Relaxed point defects in BaGdO2 (R-3m)

Each is one defect in a periodic cell, named by the atoms that it adds and removes. Nearby atoms may have rearranged, and its site needn't be the most stable one. Unless it was free, the lattice is the bulk crystal's, which may come from another functional.

One O vacancy (Ba12Gd12O23, net moment 0.3 μB), relaxed in r2SCAN:
47
Lattice="7.1617 -6.2022 0 7.1617 2.0674 -6.2505 7.1617 4.1348 6.2505" pbc="T T T"
Ba 7.164 2.066 -6.227
O 12.547 -3.109 -4.283
O 7.167 -0.01 -4.295
O 10.763 -0.011 -4.318
O 8.954 3.099 -4.283
Gd 14.325 -2.011 -3.162
Gd 5.327 1 -3.166
Gd 9.005 1.002 -3.173
Gd 10.751 -2.082 -3.123
Gd 17.899 -2.064 -3.117
Gd 12.538 1.046 -3.127
O 10.722 -4.138 -1.955
O 5.361 -1.06 -1.957
O 8.963 -1.057 -1.963
O 12.52 -1.009 -1.953
O 16.123 -1.01 -1.95
O 10.763 2.072 -1.959
O 14.324 2.074 -1.939
Ba 5.377 -3.104 -0.001
Ba 8.951 -3.103 -0.001
Ba 12.491 -3.073 0.025
Ba 3.596 0.006 -0.012
Ba 7.163 -0.037 0.016
Ba 10.725 0.013 -0.014
Ba 14.321 -0.009 -0.006
Ba 17.904 -0.001 0.004
Ba 8.982 3.121 0.023
Ba 12.533 3.099 0.001
Ba 16.12 3.098 0.001
O 14.311 -2.074 1.946
O 8.94 1.041 1.945
O 12.53 1.024 1.941
O 16.11 1.023 1.939
O 5.379 1.05 1.943
O 7.171 -2.061 1.955
O 10.732 -2.053 1.961
O 10.734 4.126 1.956
Gd 8.959 -1.023 3.129
Gd 12.529 -1.031 3.132
Gd 16.101 -1.034 3.133
Gd 7.158 2.072 3.14
Gd 10.74 2.057 3.125
Gd 14.325 2.065 3.124
O 12.534 -3.096 4.312
O 10.743 0.004 4.311
O 14.318 -0.003 4.307
O 8.951 3.099 4.313
